Relaxed surfaces of TaGe2 (P6422)

Miller indices refer to the conventional cell with roughly a = 4.9 Å, c = 6.7 Å. A slab's termination, or an adsorbate's site, needn't be the most stable one. Unless it was free, the lattice is the bulk crystal's, which may come from another functional.

A (11-21) slab (30 Ge and 15 Ta atoms), relaxed in r2SCAN:
45
Lattice="8.3777 0 0 3.9544 7.3857 0 0 0 25.0482" pbc="T T F"
Ge 1.851 0.227 7.414
Ge 7.188 5.045 7.515
Ge 6.17 1.795 7.68
Ge 4.597 4.719 7.675
Ta 8.695 2.692 7.79
Ge 9.752 5.147 7.967
Ta 11.669 7.029 8.003
Ge 2.873 2.578 8.137
Ta 4.304 0.075 8.372
Ge 7.175 3.537 9.73
Ge 8.744 0.999 9.918
Ta 5.774 5.96 9.857
Ta 4.633 2.81 10.103
Ge 3.176 5.273 10.079
Ge 6.204 0.35 10.202
Ge 8.38 5.773 10.499
Ge 2.876 0.895 10.599
Ta 9.78 3.338 10.568
Ge 5.767 4.242 12.131
Ge 4.282 6.723 12.133
Ta 7.25 1.811 12.185
Ge 4.683 1.152 12.524
Ge 3.231 3.576 12.524
Ta 10.121 6.06 12.524
Ge 1.447 1.655 12.917
Ge 8.338 4.135 12.915
Ta 6.845 6.586 12.863
Ge 5.762 2.623 14.45
Ge 7.242 0.074 14.549
Ta 4.304 5.076 14.48
Ge 8.626 6.818 14.846
Ta 3.245 1.979 14.945
Ge 10.139 4.426 14.969
Ge 6.855 4.885 15.13
Ta 8.307 2.459 15.191
Ge 1.404 0.081 15.319
Ta 5.811 0.977 16.676
Ge 4.28 3.421 16.911
Ta 8.536 5.153 17.045
Ge 11.101 5.954 17.081
Ta 5.386 5.728 17.258
Ge 3.414 0.145 17.368
Ge 1.578 2.911 17.374
Ge 8.446 0.782 17.533
Ge 6.835 3.212 17.634

A (10-11) slab (18 Ge and 9 Ta atoms), relaxed in r2SCAN:
27
Lattice="4.9704 0 0 2.4852 8.0006 0 0 0 25.8076" pbc="T T F"
Ge 3.599 2.795 7.547
Ge 2.411 0.276 8.028
Ge 6.517 5.256 8.515
Ta 1.116 2.696 8.738
Ta 2.465 7.597 9.331
Ge 3.648 1.802 9.897
Ta 3.778 4.479 9.973
Ge 4.981 6.778 10.283
Ge 1.287 1.1 11.074
Ge 1.285 3.78 11.099
Ge 2.5 6.029 11.701
Ta 3.701 0.286 12.269
Ge 3.716 2.98 12.315
Ta 4.968 5.264 12.904
Ta 1.216 2.241 13.539
Ge 3.716 7.547 13.493
Ge 2.5 4.498 14.106
Ge 3.772 1.427 14.733
Ge 6.256 6.748 14.709
Ge 4.981 3.75 15.524
Ta 3.778 6.048 15.834
Ge 1.163 0.725 15.911
Ta 2.465 2.93 16.476
Ta 6.086 7.831 17.069
Ge 6.517 5.271 17.292
Ge 4.897 2.251 17.78
Ge 3.599 7.732 18.261

A (10-12) slab (24 Ge and 12 Ta atoms), relaxed in r2SCAN:
36
Lattice="4.9704 0 0 0 10.936 0 0 0 25.5344" pbc="T T F"
Ge 1.284 10.121 7.536
Ge 0.049 2.465 7.907
Ge 1.213 5.386 8.28
Ta 3.746 9.311 8.498
Ta 2.459 1.348 8.963
Ge 1.245 7.981 9.013
Ta 3.689 4.427 9.335
Ge 4.961 0.361 9.543
Ge 3.754 6.964 9.796
Ge 1.216 3.376 10.042
Ge 2.424 9.978 10.594
Ge 3.777 2.225 11.043
Ta 1.201 5.851 11.057
Ta 4.95 8.881 11.375
Ta 1.269 1.088 11.84
Ge 3.744 4.772 11.921
Ge 2.537 7.771 12.232
Ge 1.217 3.641 12.777
Ge 3.702 10.837 12.757
Ge 0.052 6.708 13.302
Ge 1.259 9.707 13.614
Ta 3.754 2.455 13.694
Ta 2.465 5.598 14.159
Ge 1.292 1.318 14.491
Ta 3.687 8.628 14.477
Ge 4.909 4.501 14.94
Ge 3.701 0.167 15.493
Ge 1.268 7.515 15.739
Ge 2.476 3.182 15.992
Ta 1.204 10.052 16.199
Ge 3.73 6.498 16.521
Ta 4.944 2.195 16.571
Ta 1.261 5.168 17.036
Ge 3.698 9.093 17.254
Ge 2.534 1.078 17.627
Ge 3.769 4.358 17.998

A (10-13) slab (36 Ge and 18 Ta atoms), relaxed in r2SCAN:
54
Lattice="4.9704 0 0 2.4852 14.5684 0 0 0 28.1965" pbc="T T F"
Ge 3.81 13.528 7.523
Ta 6.301 12.674 8.341
Ge 5.053 2.305 8.448
Ge 3.76 11.231 8.714
Ge 6.395 10.148 9.197
Ta 2.46 0.954 9.312
Ge 1.241 5.095 9.383
Ge 2.493 14.472 9.702
Ta 3.68 3.918 10.225
Ta 3.652 8.928 10.207
Ge 6.11 7.593 10.334
Ge 4.917 12.973 10.491
Ge 1.203 2.763 10.727
Ge 3.763 6.343 11.109
Ta 2.464 11.793 11.156
Ge 3.771 1.471 11.505
Ge 5.004 10.509 11.69
Ta 1.277 0.19 12.105
Ta 1.157 5.007 12.177
Ge 2.408 9.165 12.414
Ge 3.703 3.815 12.84
Ge 6.195 13.468 12.773
Ta 4.936 7.929 12.996
Ge 3.775 12.182 13.426
Ge 1.184 2.534 13.473
Ge 2.503 6.701 13.631
Ta 3.715 1.211 14.132
Ta 6.2 10.93 14.064
Ge 4.988 5.439 14.565
Ge 3.669 9.606 14.724
Ge 3.775 14.527 14.77
Ta 2.451 4.211 15.2
Ge 6.188 8.326 15.356
Ge 6.195 13.241 15.424
Ge 4.893 2.976 15.783
Ta 3.642 7.134 16.02
Ta 3.762 11.95 16.091
Ge 2.519 1.632 16.507
Ge 6.256 10.669 16.692
Ta 4.949 0.348 17.04
Ge 1.277 5.798 17.087
Ge 3.688 9.377 17.469
Ge 4.916 13.737 17.705
Ge 3.624 4.548 17.862
Ta 1.166 3.213 17.99
Ta 6.165 8.223 17.971
Ge 2.493 12.237 18.495
Ge 3.725 7.046 18.813
Ta 4.945 11.187 18.884
Ge 3.908 1.993 18.998
Ge 1.273 0.909 19.483
Ge 2.568 9.836 19.749
Ta 6.301 14.035 19.856
Ge 3.81 13.181 20.673

A (21-32) slab (42 Ge and 21 Ta atoms), relaxed in r2SCAN with the first 23 atoms held:
63
Lattice="8.3777 0 0 -2.48 11.7537 0 0 0 25.139" pbc="T T F"
Ge 6.621 6.632 10.842
Ta 4.825 8.614 10.846
Ta 0.804 5.902 11.091
Ta -0.268 9.068 11.335
Ge -2.092 11.024 11.312
Ge 2.278 8.296 11.597
Ge 1.89 1.689 11.846
Ge 1.22 11.503 11.828
Ge 3.753 10.748 12.049
Ge 5.147 2.117 12.307
Ta 3.351 4.099 12.312
Ta 7.707 1.387 12.556
Ta 6.635 4.553 12.8
Ge 4.812 6.509 12.777
Ge 0.804 3.781 13.062
Ge -0.255 6.988 13.293
Ge 6.313 8.928 13.311
Ge 2.278 6.233 13.515
Ge 1.192 9.356 13.772
Ta -0.604 11.338 13.777
Ta 3.753 8.626 14.021
Ge 3.337 1.994 14.243
Ta 5.161 0.038 14.265
Ge 0.351 3.354 7.561
Ge 5.216 0.593 7.849
Ge 3.746 4.081 7.777
Ta 1.782 5.783 8.231
Ta 6.077 3.072 8.333
Ge -0.832 5.524 8.282
Ge 3.28 8.278 8.325
Ta 5.047 6.309 8.553
Ge 6.487 8.529 8.634
Ge 5.08 10.714 8.948
Ge 0.725 8.012 9.094
Ge -0.037 11.44 9.132
Ta 0.439 1.378 9.525
Ta 2.324 10.418 9.635
Ge 1.845 3.706 9.758
Ta 3.759 1.955 9.97
Ge 6.286 1.035 10.157
Ge 5.164 4.318 10.404
Ge 3.334 6.23 10.44
Ge -0.673 3.572 10.553
Ge 5.183 10.977 14.606
Ge 6.686 2.444 14.737
Ge 0.844 1.755 14.884
Ge 4.799 4.438 14.858
Ge -0.372 4.862 15.227
Ta 6.199 6.817 15.224
Ta 2.208 4.106 15.389
Ta 1.206 7.155 15.686
Ge -0.616 9.112 15.943
Ge 3.723 6.596 16.031
Ge 0.934 11.62 16.304
Ge 2.558 9.399 16.407
Ta 4.854 2.316 16.536
Ge 5.175 9.104 16.489
Ta -1.627 11.493 16.659
Ge 6.72 0.57 16.986
Ta -0.134 2.778 17.01
Ge 6.212 4.663 17.181
Ge 2.398 2.184 17.476
Ge 0.587 5.324 17.544

A (21-32) slab (42 Ge and 21 Ta atoms), relaxed in r2SCAN with the first 24 atoms held:
63
Lattice="8.3777 0 0 -2.48 11.7537 0 0 0 24.9265" pbc="T T F"
Ge -0.67 3.509 10.602
Ge 6.621 6.632 10.86
Ta 4.825 8.614 10.864
Ta 0.804 5.902 11.109
Ge -2.092 11.024 11.33
Ta -0.268 9.068 11.353
Ge 2.278 8.296 11.615
Ge 1.22 11.503 11.846
Ge 1.89 1.689 11.864
Ge 3.753 10.748 12.067
Ge 5.147 2.117 12.325
Ta 3.351 4.099 12.33
Ta 7.707 1.387 12.574
Ta 6.635 4.553 12.818
Ge 4.812 6.509 12.796
Ge 0.804 3.781 13.081
Ge -0.255 6.988 13.311
Ge 6.313 8.928 13.329
Ge 2.278 6.233 13.533
Ge 1.192 9.356 13.791
Ta -0.604 11.338 13.795
Ta 3.753 8.626 14.039
Ta 5.161 0.038 14.284
Ge 3.337 1.994 14.261
Ge 2.53 1.626 7.473
Ge 0.338 3.404 7.58
Ge 4.918 0.696 7.722
Ge 3.733 4.018 7.728
Ta 1.787 5.791 8.251
Ge 3.286 8.301 8.341
Ta 6.126 3.126 8.356
Ge -0.823 5.586 8.389
Ta 5.018 6.274 8.559
Ge 6.459 8.53 8.653
Ge 5.048 10.697 8.952
Ge 0.731 8.015 9.108
Ge -0.068 11.288 9.254
Ta 0.502 1.37 9.459
Ta 2.356 10.41 9.668
Ge 1.849 3.744 9.829
Ta 3.761 1.964 9.988
Ge 6.272 1.017 10.057
Ge 5.173 4.307 10.432
Ge 3.34 6.227 10.466
Ge 5.173 10.969 14.604
Ge 6.693 2.495 14.741
Ge 0.828 1.764 14.86
Ge 4.843 4.454 14.928
Ta 6.23 6.805 15.224
Ta 2.217 4.086 15.401
Ta 1.251 7.287 15.606
Ge -0.199 5.049 15.832
Ge -0.619 9.122 15.935
Ge 3.723 6.562 16.046
Ge 0.925 11.611 16.316
Ge 2.591 9.46 16.417
Ta 4.848 2.306 16.543
Ge 5.186 9.089 16.483
Ta -1.631 11.5 16.649
Ge 6.668 0.495 16.957
Ta -0.161 2.644 17.01
Ge 6.198 4.521 17.277
Ge 2.366 2.175 17.453

A (22-41) slab (54 Ge and 27 Ta atoms), relaxed in r2SCAN with the first 27 atoms held:
81
Lattice="8.609 0 0 4.3045 13.715 0 0 0 25.5136" pbc="T T F"
Ge 5.009 8.172 11.116
Ta 10.761 8.168 11.139
Ge 7.905 8.163 11.161
Ge 3.6 10.383 11.523
Ta 6.457 10.378 11.546
Ge 9.313 10.374 11.569
Ta 4.304 5.732 11.953
Ge 7.201 5.732 11.953
Ge 10.017 5.732 11.953
Ge 0.704 1.089 12.338
Ge 3.6 1.081 12.383
Ta 6.457 1.085 12.361
Ge 7.905 3.3 12.745
Ta 2.152 3.296 12.768
Ge 5.009 3.292 12.791
Ta 4.304 12.364 13.175
Ge 7.201 12.364 13.175
Ge 10.017 12.364 13.175
Ge 3.6 7.713 13.605
Ta 6.457 7.717 13.583
Ge 9.313 7.722 13.56
Ge 5.009 9.924 14.013
Ge 7.905 9.932 13.967
Ta 10.761 9.928 13.99
Ge 2.896 5.281 14.397
Ge 5.713 5.281 14.397
Ta 8.609 5.281 14.397
Ge 0.664 1.984 7.399
Ge 3.705 1.876 7.498
Ta 6.47 2.021 7.788
Ge 7.913 4.21 7.845
Ge 4.9 4.191 7.854
Ta 2.141 3.969 8.129
Ge 6.917 13.279 8.126
Ge 10.226 13.129 8.162
Ta 4.246 13.372 8.412
Ge 9.335 8.606 8.644
Ge 3.67 8.587 8.696
Ge 4.905 10.837 8.826
Ta 6.435 8.696 8.981
Ge 7.875 10.833 9.003
Ta 10.747 10.781 9.245
Ge 5.877 6.14 9.266
Ge 2.743 6.26 9.311
Ta 8.618 6.17 9.542
Ge 4.939 1.478 9.862
Ta 2.132 1.596 9.926
Ge 7.919 1.551 10.019
Ta 6.435 3.706 10.323
Ge 3.659 3.781 10.288
Ge 9.277 3.75 10.388
Ge 5.708 12.772 10.633
Ta 8.591 12.752 10.682
Ge 11.494 12.834 10.738
Ge 4.991 0.607 14.795
Ge 7.941 0.617 14.847
Ta 2.148 0.667 14.763
Ge 3.629 2.824 15.104
Ta 6.456 2.818 15.164
Ge 9.274 2.882 15.273
Ge 11.506 11.859 15.635
Ge 5.705 11.985 15.668
Ta 8.602 11.884 15.773
Ta 10.752 7.286 15.894
Ge 7.878 7.228 16.1
Ta 6.444 9.44 16.221
Ge 4.961 7.232 16.251
Ge 3.643 9.394 16.538
Ge 9.336 9.423 16.522
Ta 4.284 4.724 16.692
Ge 6.933 4.832 16.994
Ge 1.648 4.958 16.991
Ta 6.468 0.319 17.072
Ge 3.587 0.216 17.321
Ta 2.186 2.387 17.35
Ge 0.625 0.243 17.436
Ge 8.003 2.533 17.608
Ge 5.036 2.41 17.712
Ta 4.3 11.488 17.886
Ge 6.897 11.32 18.032
Ge 10.299 11.647 18.094

A (0001) slab (12 Ge and 6 Ta atoms), relaxed in r2SCAN:
18
Lattice="4.9704 0 0 -2.4852 4.3045 0 0 0 26.14" pbc="T T F"
Ge -0.105 1.564 7.216
Ge 2.59 2.74 7.216
Ta 2.485 0 7.582
Ge 1.161 0.723 9.634
Ge 1.324 3.581 9.634
Ta -1.243 2.152 9.738
Ge 3.74 0.687 11.934
Ta 1.243 2.152 11.943
Ge -1.254 3.618 11.934
Ta 2.485 0 14.197
Ge 0.021 1.409 14.206
Ge 2.464 2.895 14.206
Ta -1.243 2.152 16.402
Ge 1.207 0.644 16.506
Ge 1.278 3.66 16.506
Ta 1.243 2.152 18.558
Ge 3.668 0.873 18.924
Ge -1.183 3.432 18.924
